Relaxed structures from a DFT study of the etch step *AlF2 + *O + HF(g) + HF(g) → *AlF2-F + *O-H + HF(g) (HF splitting its H-F bond over AlF2 and O, with a second HF as the proton's relay) on amorphous Al2O3 with 7.2 F per nm²

They can include metastable forms, forms that only their symmetry keeps from distorting, and reference structures, such as a clean host or a free molecule. Many lattices were held, and may come from another functional. Learned potentials proposed many of the starting structures, and made any amorphous part.

A slab (36 Al, 10 F, 8 H and 53 O atoms), relaxed in r2SCAN+rVV10 with the first 52 atoms held:
107
Lattice="10.3634 0 0 -0.0736 10.699 0 0 0 27.5" pbc="T T F"
H 0.559 4.656 6
H 9.607 0.713 6.199
H 5.632 10.403 6.731
O 0.467 5.129 6.829
O 9.748 10.666 6.761
H 9.216 6.821 7.071
O 5.081 10.394 7.52
H 5.85 3.325 7.611
H 1.074 0.032 7.696
O 8.667 6.339 7.703
O 9.895 2.857 7.856
O 7.309 9.059 7.923
O 7.394 1.112 8.008
O 5.21 2.731 8.013
O 2.407 3.369 8.13
Al 9.449 4.684 8.081
Al 1.776 5.05 8.104
O 2.843 6.349 8.106
Al 8.641 10.293 8.097
O 1.708 0.529 8.281
Al 1.059 2.227 8.485
Al 5.694 1.061 8.626
O 7.882 4.029 8.639
O 9.609 8.793 8.656
Al 8.473 2.212 8.85
Al 5.698 9.097 8.78
Al 8.071 7.672 8.858
O 3.776 9.044 9.201
Al 3.864 3.176 9.336
O 0.419 4.942 9.326
O 9.387 0.712 9.424
Al 3.141 7.388 9.432
O 4.031 1.361 9.509
O 6.329 7.542 9.528
Al 2.936 10.63 9.5
O 5.972 10.427 9.972
Al 6.879 4.149 10.114
O 0.801 2.328 10.245
O 5.134 4.168 10.174
Al 10.305 8.272 10.16
O 1.593 7.613 10.329
O 9.011 7.104 10.36
O 7.605 2.534 10.503
O 2.728 4.054 10.619
Al 0.226 0.58 10.739
O 4.096 6.629 10.674
Al 0.954 4.024 10.781
O 1.936 10.629 10.955
O 7.274 5.504 11.122
Al 5.875 6.843 11.183
O 9.971 9.604 11.252
Al 4.009 4.947 11.604
Al 8.882 5.942 11.687
Al 5.883 10.097 11.685
O 10.067 4.618 11.874
Al 8.127 1.839 12.043
Al 1.988 7.239 12.044
O 9.801 1.261 12.223
O 6.337 8.38 12.21
O 7 0.57 12.471
O 2.484 5.623 12.533
O 5.213 5.704 12.653
O 0.309 7.43 12.663
Al 2.594 10.432 12.694
O 4.452 10.553 12.665
Al 10.074 9.138 12.904
O 2.759 8.529 12.988
O 8.035 3.256 13.088
O 2.305 1.423 13.344
O 5.205 2.511 13.317
O 8.623 5.896 13.503
O 0.889 10.189 13.594
Al 9.571 4.25 13.68
Al 0.445 1.221 13.757
F 0.476 3.03 13.797
Al 5.741 0.695 13.947
O 8.835 8.487 13.933
Al 7.05 8.502 13.961
Al 3.609 2.334 14.076
Al 6.637 3.16 14.2
Al 2.261 5.224 14.269
Al 5.121 5.948 14.39
Al 9.972 6.966 14.367
O 0.548 5.43 14.486
O 3.205 3.878 14.642
Al 2.747 8.145 14.732
O 6.591 10.004 14.682
O 6.488 7.045 14.782
O 3.461 6.525 14.857
O 9.517 1.259 15.028
O 6.187 4.652 15.023
F 4.273 1.037 15.071
O 6.824 1.681 15.077
Al 7.694 5.64 15.11
F 1.044 7.872 15.169
O 8.725 4.085 15.348
Al 7.96 0.408 15.646
F 3.4 9.32 15.661
F 8.938 6.677 15.862
Al 9.381 2.679 16.239
F 0.724 2.802 16.497
F 8.404 9.806 16.56
F 8.302 1.645 17.119
H 1.21 3.971 17.219
F 1.122 4.766 17.782
F 9.262 3.823 17.919
H 10.079 4.356 18.012

A slab (36 Al, 10 F, 8 H and 53 O atoms), relaxed in r2SCAN+rVV10 with the first 52 atoms held:
107
Lattice="10.3634 0 0 -0.0736 10.699 0 0 0 27.5" pbc="T T F"
H 0.559 4.656 6
H 9.607 0.713 6.199
H 5.632 10.403 6.731
O 0.467 5.129 6.829
O 9.748 10.666 6.761
H 9.216 6.821 7.071
O 5.081 10.394 7.52
H 5.85 3.325 7.611
H 1.074 0.032 7.696
O 8.667 6.339 7.703
O 9.895 2.857 7.856
O 7.309 9.059 7.923
O 7.394 1.112 8.008
O 5.21 2.731 8.013
O 2.407 3.369 8.13
Al 9.449 4.684 8.081
Al 1.776 5.05 8.104
O 2.843 6.349 8.106
Al 8.641 10.293 8.097
O 1.708 0.529 8.281
Al 1.059 2.227 8.485
Al 5.694 1.061 8.626
O 7.882 4.029 8.639
O 9.609 8.793 8.656
Al 8.473 2.212 8.85
Al 5.698 9.097 8.78
Al 8.071 7.672 8.858
O 3.776 9.044 9.201
Al 3.864 3.176 9.336
O 0.419 4.942 9.326
O 9.387 0.712 9.424
Al 3.141 7.388 9.432
O 4.031 1.361 9.509
O 6.329 7.542 9.528
Al 2.936 10.63 9.5
O 5.972 10.427 9.972
Al 6.879 4.149 10.114
O 0.801 2.328 10.245
O 5.134 4.168 10.174
Al 10.305 8.272 10.16
O 1.593 7.613 10.329
O 9.011 7.104 10.36
O 7.605 2.534 10.503
O 2.728 4.054 10.619
Al 0.226 0.58 10.739
O 4.096 6.629 10.674
Al 0.954 4.024 10.781
O 1.936 10.629 10.955
O 7.274 5.504 11.122
Al 5.875 6.843 11.183
O 9.971 9.604 11.252
Al 4.009 4.947 11.604
Al 8.878 5.963 11.679
Al 5.863 10.075 11.679
O 10.015 4.613 11.829
Al 8.113 1.769 12.03
Al 1.997 7.271 12.05
O 9.804 1.262 12.215
O 6.332 8.361 12.211
O 6.962 0.543 12.474
O 2.461 5.64 12.541
O 4.42 10.538 12.629
O 5.213 5.698 12.659
O 0.327 7.448 12.698
Al 2.572 10.473 12.679
Al 10.084 9.205 12.923
O 7.891 3.213 13.045
O 2.763 8.55 12.995
O 2.279 1.487 13.228
O 5.112 2.5 13.261
Al 9.375 4.095 13.533
O 8.711 5.858 13.517
F 0.452 3.141 13.612
O 0.915 10.229 13.625
Al 5.637 0.661 13.926
Al 0.478 1.278 13.862
O 8.837 8.5 13.918
Al 7.05 8.504 13.967
Al 3.536 2.343 14.058
Al 6.511 3.111 14.176
Al 2.416 5.285 14.276
Al 5.205 5.962 14.397
Al 9.975 7.045 14.37
O 3.265 3.903 14.661
O 0.725 5.573 14.717
Al 2.781 8.194 14.743
O 6.485 9.975 14.655
O 9.26 1.205 14.784
O 3.556 6.584 14.847
O 6.589 7.011 14.78
F 4.146 1.002 15.014
O 6.246 4.632 15.019
O 6.641 1.662 15.092
Al 7.781 5.57 15.131
F 1.063 7.976 15.176
O 8.872 4.028 15.297
Al 7.834 0.417 15.604
F 0.929 2.005 15.623
H 0.68 5.381 15.716
F 3.469 9.316 15.704
F 9.004 6.654 15.864
Al 9.567 2.49 16.109
F 8.311 9.785 16.471
F 8.326 1.615 16.999
F 1.044 5.2 17.141
H 0.553 4.361 17.411
F 10.182 3.26 17.537

A slab (36 Al, 10 F, 8 H and 53 O atoms), relaxed in r2SCAN+rVV10 with the first 52 atoms held:
107
Lattice="10.3634 0 0 -0.0736 10.699 0 0 0 27.5" pbc="T T F"
H 0.559 4.656 6
H 9.607 0.713 6.199
H 5.632 10.403 6.731
O 0.467 5.129 6.829
O 9.748 10.666 6.761
H 9.216 6.821 7.071
O 5.081 10.394 7.52
H 5.85 3.325 7.611
H 1.074 0.032 7.696
O 8.667 6.339 7.703
O 9.895 2.857 7.856
O 7.309 9.059 7.923
O 7.394 1.112 8.008
O 5.21 2.731 8.013
O 2.407 3.369 8.13
Al 9.449 4.684 8.081
Al 1.776 5.05 8.104
O 2.843 6.349 8.106
Al 8.641 10.293 8.097
O 1.708 0.529 8.281
Al 1.059 2.227 8.485
Al 5.694 1.061 8.626
O 7.882 4.029 8.639
O 9.609 8.793 8.656
Al 8.473 2.212 8.85
Al 5.698 9.097 8.78
Al 8.071 7.672 8.858
O 3.776 9.044 9.201
Al 3.864 3.176 9.336
O 0.419 4.942 9.326
O 9.387 0.712 9.424
Al 3.141 7.388 9.432
O 4.031 1.361 9.509
O 6.329 7.542 9.528
Al 2.936 10.63 9.5
O 5.972 10.427 9.972
Al 6.879 4.149 10.114
O 0.801 2.328 10.245
O 5.134 4.168 10.174
Al 10.305 8.272 10.16
O 1.593 7.613 10.329
O 9.011 7.104 10.36
O 7.605 2.534 10.503
O 2.728 4.054 10.619
Al 0.226 0.58 10.739
O 4.096 6.629 10.674
Al 0.954 4.024 10.781
O 1.936 10.629 10.955
O 7.274 5.504 11.122
Al 5.875 6.843 11.183
O 9.971 9.604 11.252
Al 4.009 4.947 11.604
Al 8.878 5.944 11.709
Al 5.889 10.087 11.681
O 10.073 4.606 11.891
Al 8.131 1.843 12.041
Al 1.99 7.232 12.039
O 9.809 1.269 12.233
O 6.335 8.375 12.216
O 7.009 0.564 12.461
O 2.486 5.619 12.533
O 5.214 5.717 12.645
O 0.307 7.427 12.651
Al 2.598 10.424 12.687
O 4.456 10.556 12.655
Al 10.078 9.131 12.9
O 2.767 8.525 12.972
O 8.049 3.251 13.095
O 2.296 1.424 13.337
O 5.204 2.511 13.294
O 8.612 5.903 13.526
O 0.898 10.178 13.587
Al 9.546 4.282 13.708
Al 0.452 1.199 13.751
Al 5.747 0.703 13.918
O 8.832 8.511 13.928
F 0.415 3.001 13.956
Al 7.051 8.482 13.967
Al 3.611 2.332 14.059
Al 6.63 3.185 14.174
Al 2.263 5.222 14.272
Al 9.96 6.954 14.344
Al 5.144 5.965 14.382
O 0.55 5.424 14.481
O 3.165 3.849 14.641
Al 2.757 8.137 14.716
O 6.579 9.998 14.674
O 3.47 6.518 14.85
O 6.486 7.06 14.835
O 6.858 1.685 15.032
O 6.16 4.648 14.998
F 4.291 1.043 15.056
O 9.547 1.174 15.08
F 1.059 7.867 15.142
O 8.697 4.08 15.381
Al 7.648 5.65 15.364
F 3.406 9.328 15.629
Al 7.897 0.351 15.653
F 9.022 6.736 15.846
Al 9.267 2.595 16.134
F 8.316 9.81 16.65
F 8.194 1.688 17.123
F 0.114 3.167 17.189
F 7.379 5.554 17.224
H 8.243 5.357 17.718
H 9.93 4.297 17.884
F 9.416 5.022 18.317

A slab (36 Al, 10 F, 8 H and 53 O atoms), relaxed in r2SCAN+rVV10 with the first 52 atoms held:
107
Lattice="10.3634 0 0 -0.0736 10.699 0 0 0 27.5" pbc="T T F"
H 0.559 4.656 6
H 9.607 0.713 6.199
H 5.632 10.403 6.731
O 0.467 5.129 6.829
O 9.748 10.666 6.761
H 9.216 6.821 7.071
O 5.081 10.394 7.52
H 5.85 3.325 7.611
H 1.074 0.032 7.696
O 8.667 6.339 7.703
O 9.895 2.857 7.856
O 7.309 9.059 7.923
O 7.394 1.112 8.008
O 5.21 2.731 8.013
O 2.407 3.369 8.13
Al 9.449 4.684 8.081
Al 1.776 5.05 8.104
O 2.843 6.349 8.106
Al 8.641 10.293 8.097
O 1.708 0.529 8.281
Al 1.059 2.227 8.485
Al 5.694 1.061 8.626
O 7.882 4.029 8.639
O 9.609 8.793 8.656
Al 8.473 2.212 8.85
Al 5.698 9.097 8.78
Al 8.071 7.672 8.858
O 3.776 9.044 9.201
Al 3.864 3.176 9.336
O 0.419 4.942 9.326
O 9.387 0.712 9.424
Al 3.141 7.388 9.432
O 4.031 1.361 9.509
O 6.329 7.542 9.528
Al 2.936 10.63 9.5
O 5.972 10.427 9.972
Al 6.879 4.149 10.114
O 0.801 2.328 10.245
O 5.134 4.168 10.174
Al 10.305 8.272 10.16
O 1.593 7.613 10.329
O 9.011 7.104 10.36
O 7.605 2.534 10.503
O 2.728 4.054 10.619
Al 0.226 0.58 10.739
O 4.096 6.629 10.674
Al 0.954 4.024 10.781
O 1.936 10.629 10.955
O 7.274 5.504 11.122
Al 5.875 6.843 11.183
O 9.971 9.604 11.252
Al 4.009 4.947 11.604
Al 8.879 5.952 11.717
Al 5.897 10.092 11.69
O 10.065 4.607 11.885
Al 8.142 1.824 12.025
Al 1.971 7.227 12.04
O 9.814 1.262 12.214
O 6.346 8.383 12.23
O 7.009 0.572 12.493
O 2.477 5.622 12.524
O 5.214 5.727 12.631
O 0.286 7.417 12.651
Al 2.596 10.407 12.687
O 4.46 10.533 12.677
Al 10.069 9.122 12.903
O 2.754 8.516 12.971
O 8.062 3.214 13.096
O 2.303 1.41 13.327
O 5.226 2.444 13.302
O 8.608 5.89 13.537
O 0.896 10.171 13.58
Al 0.457 1.194 13.727
Al 9.56 4.277 13.706
F 0.439 2.999 13.889
Al 5.721 0.684 13.955
Al 3.61 2.319 14.049
Al 7.053 8.491 13.996
O 8.836 8.503 13.955
Al 6.64 3.163 14.13
Al 2.265 5.222 14.265
Al 5.141 5.966 14.365
Al 9.946 6.946 14.371
O 0.554 5.426 14.476
O 3.241 3.88 14.553
Al 2.748 8.131 14.717
O 6.625 10.039 14.694
O 3.468 6.519 14.846
O 6.48 7.057 14.843
O 6.176 4.634 14.908
O 9.504 1.176 14.99
F 4.267 1.039 15.077
F 1.05 7.867 15.15
O 6.773 1.747 15.211
O 8.74 4.053 15.378
Al 7.658 5.612 15.357
F 3.425 9.327 15.604
Al 7.957 0.4 15.67
F 8.985 6.701 15.88
Al 9.486 2.619 16.11
H 6.358 2.511 16.488
F 0.627 2.912 16.725
F 8.312 9.867 16.7
F 8.403 1.754 17.13
F 7.138 5.295 17.148
F 6.109 3.131 17.233
H 6.689 4.383 17.203

A slab (36 Al, 10 F, 8 H and 53 O atoms), relaxed in r2SCAN+rVV10 with the first 52 atoms held:
107
Lattice="10.3634 0 0 -0.0736 10.699 0 0 0 27.5" pbc="T T F"
H 0.559 4.656 6
H 9.607 0.713 6.199
H 5.632 10.403 6.731
O 0.467 5.129 6.829
O 9.748 10.666 6.761
H 9.216 6.821 7.071
O 5.081 10.394 7.52
H 5.85 3.325 7.611
H 1.074 0.032 7.696
O 8.667 6.339 7.703
O 9.895 2.857 7.856
O 7.309 9.059 7.923
O 7.394 1.112 8.008
O 5.21 2.731 8.013
O 2.407 3.369 8.13
Al 9.449 4.684 8.081
Al 1.776 5.05 8.104
O 2.843 6.349 8.106
Al 8.641 10.293 8.097
O 1.708 0.529 8.281
Al 1.059 2.227 8.485
Al 5.694 1.061 8.626
O 7.882 4.029 8.639
O 9.609 8.793 8.656
Al 8.473 2.212 8.85
Al 5.698 9.097 8.78
Al 8.071 7.672 8.858
O 3.776 9.044 9.201
Al 3.864 3.176 9.336
O 0.419 4.942 9.326
O 9.387 0.712 9.424
Al 3.141 7.388 9.432
O 4.031 1.361 9.509
O 6.329 7.542 9.528
Al 2.936 10.63 9.5
O 5.972 10.427 9.972
Al 6.879 4.149 10.114
O 0.801 2.328 10.245
O 5.134 4.168 10.174
Al 10.305 8.272 10.16
O 1.593 7.613 10.329
O 9.011 7.104 10.36
O 7.605 2.534 10.503
O 2.728 4.054 10.619
Al 0.226 0.58 10.739
O 4.096 6.629 10.674
Al 0.954 4.024 10.781
O 1.936 10.629 10.955
O 7.274 5.504 11.122
Al 5.875 6.843 11.183
O 9.971 9.604 11.252
Al 4.009 4.947 11.604
Al 8.884 5.936 11.684
Al 5.898 10.098 11.674
O 10.072 4.607 11.893
Al 1.984 7.251 12.045
Al 8.158 1.839 12.054
O 6.348 8.39 12.209
O 9.833 1.262 12.263
O 7.011 0.57 12.475
O 2.473 5.636 12.526
O 5.211 5.725 12.647
O 4.463 10.545 12.642
O 0.302 7.449 12.666
Al 2.597 10.45 12.664
Al 10.078 9.165 12.908
O 2.768 8.538 12.978
O 8.029 3.267 13.092
O 2.305 1.475 13.174
O 5.173 2.54 13.227
O 8.608 5.917 13.497
O 0.921 10.18 13.602
Al 9.56 4.264 13.702
Al 5.701 0.717 13.895
Al 0.518 1.213 13.862
Al 7.043 8.522 13.949
O 8.832 8.528 13.949
Al 3.572 2.354 13.987
F 0.434 3.022 13.971
Al 6.575 3.2 14.136
Al 2.242 5.239 14.265
Al 5.088 5.978 14.38
Al 9.958 6.98 14.359
O 0.528 5.446 14.48
O 3.21 3.897 14.578
Al 2.722 8.172 14.724
O 6.578 10.023 14.705
O 6.463 7.077 14.778
O 3.433 6.548 14.856
F 4.228 1.044 14.979
O 9.393 1.24 15.01
O 6.728 1.727 15.033
O 6.151 4.679 14.996
Al 7.661 5.665 15.098
F 1.022 7.886 15.172
O 8.663 4.122 15.367
Al 7.84 0.461 15.608
F 1.509 1.14 15.594
F 3.382 9.333 15.668
F 8.907 6.713 15.846
H 1.099 0.489 16.237
Al 9.263 2.656 16.164
F 8.447 9.914 16.605
H 9.804 10.089 16.878
F 0.416 10.23 17.029
F 8.123 1.711 17.086
F 0.205 3.01 17.104

A slab (36 Al, 10 F, 8 H and 53 O atoms), relaxed in r2SCAN+rVV10 with the first 52 atoms held:
107
Lattice="10.3634 0 0 -0.0736 10.699 0 0 0 27.5" pbc="T T F"
H 0.559 4.656 6
H 9.607 0.713 6.199
H 5.632 10.403 6.731
O 0.467 5.129 6.829
O 9.748 10.666 6.761
H 9.216 6.821 7.071
O 5.081 10.394 7.52
H 5.85 3.325 7.611
H 1.074 0.032 7.696
O 8.667 6.339 7.703
O 9.895 2.857 7.856
O 7.309 9.059 7.923
O 7.394 1.112 8.008
O 5.21 2.731 8.013
O 2.407 3.369 8.13
Al 9.449 4.684 8.081
Al 1.776 5.05 8.104
O 2.843 6.349 8.106
Al 8.641 10.293 8.097
O 1.708 0.529 8.281
Al 1.059 2.227 8.485
Al 5.694 1.061 8.626
O 7.882 4.029 8.639
O 9.609 8.793 8.656
Al 8.473 2.212 8.85
Al 5.698 9.097 8.78
Al 8.071 7.672 8.858
O 3.776 9.044 9.201
Al 3.864 3.176 9.336
O 0.419 4.942 9.326
O 9.387 0.712 9.424
Al 3.141 7.388 9.432
O 4.031 1.361 9.509
O 6.329 7.542 9.528
Al 2.936 10.63 9.5
O 5.972 10.427 9.972
Al 6.879 4.149 10.114
O 0.801 2.328 10.245
O 5.134 4.168 10.174
Al 10.305 8.272 10.16
O 1.593 7.613 10.329
O 9.011 7.104 10.36
O 7.605 2.534 10.503
O 2.728 4.054 10.619
Al 0.226 0.58 10.739
O 4.096 6.629 10.674
Al 0.954 4.024 10.781
O 1.936 10.629 10.955
O 7.274 5.504 11.122
Al 5.875 6.843 11.183
O 9.971 9.604 11.252
Al 4.009 4.947 11.604
Al 8.876 5.945 11.703
Al 5.904 10.095 11.684
O 10.065 4.609 11.879
Al 8.14 1.845 12.039
Al 1.988 7.243 12.04
O 9.814 1.258 12.235
O 6.348 8.371 12.199
O 7.03 0.56 12.479
O 2.479 5.633 12.518
O 5.218 5.709 12.641
O 0.308 7.443 12.656
Al 2.609 10.425 12.691
O 4.472 10.549 12.665
Al 10.085 9.14 12.903
O 2.77 8.533 12.975
O 8.065 3.234 13.115
O 2.319 1.426 13.347
O 5.265 2.457 13.338
O 8.622 5.923 13.515
O 0.903 10.188 13.594
Al 9.551 4.298 13.7
Al 0.467 1.208 13.755
Al 5.748 0.691 13.943
F 0.417 3.004 13.885
Al 7.054 8.429 13.927
O 8.843 8.542 13.96
Al 3.643 2.325 14.066
Al 6.681 3.146 14.229
Al 2.273 5.228 14.258
Al 9.971 6.954 14.349
Al 5.139 5.91 14.385
O 3.282 3.905 14.529
O 0.562 5.427 14.464
O 6.618 9.958 14.637
Al 2.772 8.134 14.719
O 3.476 6.518 14.849
O 6.482 7.031 14.812
O 6.187 4.618 15.008
F 4.295 1.028 15.077
O 9.523 1.174 15.08
O 6.872 1.659 15.134
F 1.07 7.872 15.144
O 8.75 4.094 15.384
Al 7.66 5.644 15.399
Al 7.941 0.3 15.494
F 3.432 9.328 15.621
F 9.02 6.749 15.849
Al 9.533 2.679 16.123
F 0.747 2.931 16.566
F 8.171 10.217 16.912
F 7.232 5.638 17.188
F 8.547 2.309 17.481
H 6.954 4.722 17.628
H 7.473 2.983 17.877
F 6.703 3.598 18.12

A slab (36 Al, 9 F, 7 H and 53 O atoms), relaxed in r2SCAN+rVV10 with the first 52 atoms held:
105
Lattice="10.3634 0 0 -0.0736 10.699 0 0 0 27.5" pbc="T T F"
H 0.559 4.656 6
H 9.607 0.713 6.199
H 5.632 10.403 6.731
O 0.467 5.129 6.829
O 9.748 10.666 6.761
H 9.216 6.821 7.071
O 5.081 10.394 7.52
H 5.85 3.325 7.611
H 1.074 0.032 7.696
O 8.667 6.339 7.703
O 9.895 2.857 7.856
O 7.309 9.059 7.923
O 7.394 1.112 8.008
O 5.21 2.731 8.013
O 2.407 3.369 8.13
Al 9.449 4.684 8.081
Al 1.776 5.05 8.104
O 2.843 6.349 8.106
Al 8.641 10.293 8.097
O 1.708 0.529 8.281
Al 1.059 2.227 8.485
Al 5.694 1.061 8.626
O 7.882 4.029 8.639
O 9.609 8.793 8.656
Al 8.473 2.212 8.85
Al 5.698 9.097 8.78
Al 8.071 7.672 8.858
O 3.776 9.044 9.201
Al 3.864 3.176 9.336
O 0.419 4.942 9.326
O 9.387 0.712 9.424
Al 3.141 7.388 9.432
O 4.031 1.361 9.509
O 6.329 7.542 9.528
Al 2.936 10.63 9.5
O 5.972 10.427 9.972
Al 6.879 4.149 10.114
O 0.801 2.328 10.245
O 5.134 4.168 10.174
Al 10.305 8.272 10.16
O 1.593 7.613 10.329
O 9.011 7.104 10.36
O 7.605 2.534 10.503
O 2.728 4.054 10.619
Al 0.226 0.58 10.739
O 4.096 6.629 10.674
Al 0.954 4.024 10.781
O 1.936 10.629 10.955
O 7.274 5.504 11.122
Al 5.875 6.843 11.183
O 9.971 9.604 11.252
Al 4.009 4.947 11.604
Al 8.891 5.921 11.697
Al 5.896 10.104 11.681
O 10.078 4.577 11.917
Al 8.129 1.855 12.049
Al 1.997 7.231 12.037
O 9.814 1.276 12.229
O 6.341 8.398 12.206
O 7.017 0.572 12.471
O 2.475 5.618 12.534
O 5.207 5.73 12.643
O 0.316 7.426 12.662
Al 2.632 10.422 12.668
O 4.468 10.576 12.653
Al 10.085 9.133 12.902
O 2.805 8.511 12.957
O 8.049 3.245 13.126
O 2.305 1.446 13.302
O 5.229 2.534 13.312
O 8.599 5.913 13.502
O 0.972 10.149 13.541
Al 0.498 1.171 13.702
Al 9.538 4.234 13.781
Al 5.759 0.728 13.935
O 8.837 8.508 13.932
Al 3.62 2.349 14.044
Al 7.046 8.55 13.957
F 0.292 2.884 14.103
Al 6.643 3.22 14.234
Al 2.234 5.226 14.278
Al 5.081 5.995 14.375
Al 9.947 6.955 14.352
O 0.517 5.41 14.488
O 3.186 3.88 14.593
Al 2.725 8.16 14.706
O 6.58 10.037 14.709
O 6.44 7.109 14.773
O 3.422 6.54 14.859
O 9.592 0.619 14.961
F 4.274 1.057 15.047
O 6.123 4.71 15.014
O 6.83 1.721 15.072
Al 7.623 5.732 15.134
F 1.021 7.879 15.148
O 8.587 4.2 15.383
H 9.949 10.666 15.538
F 3.323 9.376 15.62
Al 7.875 0.477 15.745
F 8.912 6.758 15.842
F 8.211 9.954 16.81
Al 9.036 3.453 16.933
F 8.403 1.829 16.995
F 0.321 3.28 16.995
F 8.229 4.392 18.033

A slab (36 Al, 9 F, 7 H and 53 O atoms), relaxed in r2SCAN+rVV10 with the first 52 atoms held:
105
Lattice="10.3634 0 0 -0.0736 10.699 0 0 0 27.5" pbc="T T F"
H 0.559 4.656 6
H 9.607 0.713 6.199
H 5.632 10.403 6.731
O 0.467 5.129 6.829
O 9.748 10.666 6.761
H 9.216 6.821 7.071
O 5.081 10.394 7.52
H 5.85 3.325 7.611
H 1.074 0.032 7.696
O 8.667 6.339 7.703
O 9.895 2.857 7.856
O 7.309 9.059 7.923
O 7.394 1.112 8.008
O 5.21 2.731 8.013
O 2.407 3.369 8.13
Al 9.449 4.684 8.081
Al 1.776 5.05 8.104
O 2.843 6.349 8.106
Al 8.641 10.293 8.097
O 1.708 0.529 8.281
Al 1.059 2.227 8.485
Al 5.694 1.061 8.626
O 7.882 4.029 8.639
O 9.609 8.793 8.656
Al 8.473 2.212 8.85
Al 5.698 9.097 8.78
Al 8.071 7.672 8.858
O 3.776 9.044 9.201
Al 3.864 3.176 9.336
O 0.419 4.942 9.326
O 9.387 0.712 9.424
Al 3.141 7.388 9.432
O 4.031 1.361 9.509
O 6.329 7.542 9.528
Al 2.936 10.63 9.5
O 5.972 10.427 9.972
Al 6.879 4.149 10.114
O 0.801 2.328 10.245
O 5.134 4.168 10.174
Al 10.305 8.272 10.16
O 1.593 7.613 10.329
O 9.011 7.104 10.36
O 7.605 2.534 10.503
O 2.728 4.054 10.619
Al 0.226 0.58 10.739
O 4.096 6.629 10.674
Al 0.954 4.024 10.781
O 1.936 10.629 10.955
O 7.274 5.504 11.122
Al 5.875 6.843 11.183
O 9.971 9.604 11.252
Al 4.009 4.947 11.604
Al 8.878 5.968 11.674
Al 5.862 10.087 11.687
O 10.001 4.593 11.827
Al 8.108 1.762 12.026
Al 2.004 7.259 12.051
O 9.815 1.285 12.208
O 6.341 8.372 12.209
O 6.969 0.54 12.489
O 2.447 5.625 12.56
O 5.207 5.712 12.653
O 0.337 7.424 12.715
Al 2.586 10.477 12.672
O 4.431 10.54 12.654
Al 10.1 9.18 12.923
O 7.831 3.21 13.004
O 2.772 8.543 12.985
O 2.289 1.5 13.198
O 5.139 2.479 13.344
Al 9.299 4.084 13.486
O 8.703 5.878 13.499
O 0.93 10.217 13.605
F 0.399 3.166 13.733
Al 0.501 1.257 13.848
O 8.857 8.502 13.944
Al 5.664 0.675 13.976
Al 7.065 8.531 13.961
Al 3.535 2.323 14.091
Al 6.543 3.128 14.252
Al 2.386 5.266 14.304
Al 5.179 5.99 14.387
Al 9.975 7.021 14.4
O 9.264 1.278 14.741
O 3.226 3.88 14.679
Al 2.777 8.195 14.733
O 6.558 10.007 14.683
O 0.71 5.546 14.819
O 3.529 6.577 14.849
O 6.567 7.041 14.757
F 4.143 0.973 15.041
O 6.187 4.668 15.031
Al 7.731 5.595 15.107
O 6.655 1.687 15.193
O 8.719 4.033 15.209
F 1.062 7.972 15.169
Al 7.906 0.504 15.634
F 1.026 1.769 15.58
H 0.49 5.009 15.649
F 3.488 9.293 15.703
F 8.963 6.648 15.87
Al 9.737 2.624 15.989
F 8.334 9.958 16.627
F 0.32 3.86 16.742
F 8.633 1.846 17.057
